Relaxed structures: Fm-3m PbTe(100) on Fm-3m BaSe(100)

1 cell of PbTe(100) on 1 of BaSe(100), with [01-1] along [011]; the film is strained by +1.6% and +1.6% in the plane and +0.0% along its normal. The learned potential PET-MAD placed the film on the substrate, for up to three pairs of terminations. DFT then relaxed up to 6 Å on each side of the interface, with the rest of the substrate held and the rest of the film rigid, and the same atoms of each slab alone.

The interface (6 Ba, 7 Pb, 6 Se and 7 Te atoms), relaxed in r2SCAN+rVV10:
26
Lattice="4.6734 0 0 0 4.6734 0 0 0 53.76" pbc="T T F"
Se 0.002 0.005 7.234
Ba 2.339 2.341 7.256
Ba 0.003 0.005 10.486
Se 2.338 2.343 10.492
Se 0 0 13.807
Ba 2.337 2.337 13.807
Ba 0 0 17.111
Se 2.337 2.337 17.111
Ba 2.339 2.329 20.415
Se 0.003 4.666 20.41
Se 2.342 2.322 23.745
Ba 0.005 4.658 23.698
Pb 2.35 2.315 26.942
Te 0.028 4.609 27.095
Te 2.37 2.269 30.23
Pb 0.041 4.618 30.282
Pb 2.366 2.271 33.498
Te 0.03 4.607 33.498
Te 2.366 2.271 36.752
Pb 0.03 4.607 36.752
Pb 2.366 2.271 40.006
Te 0.03 4.607 40.006
Te 2.365 2.265 43.311
Pb 0.035 4.61 43.408
Pb 2.359 2.284 46.369
Te 0.025 4.607 46.515

The strained slab of Fm-3m PbTe(100) alone (7 Pb and 7 Te atoms), relaxed in r2SCAN+rVV10:
14
Lattice="4.6734 0 0 0 4.6734 0 0 0 33.6" pbc="T T F"
Te 4.67 4.546 7.043
Pb 2.423 2.346 7.176
Te 2.348 2.207 10.235
Pb 0.025 4.572 10.16
Pb 2.371 2.258 13.54
Te 0.034 4.595 13.54
Te 2.371 2.258 16.794
Pb 0.034 4.595 16.794
Pb 2.371 2.258 20.048
Te 0.034 4.595 20.048
Te 2.369 2.252 23.352
Pb 0.04 4.597 23.45
Pb 2.363 2.272 26.411
Te 0.029 4.595 26.557
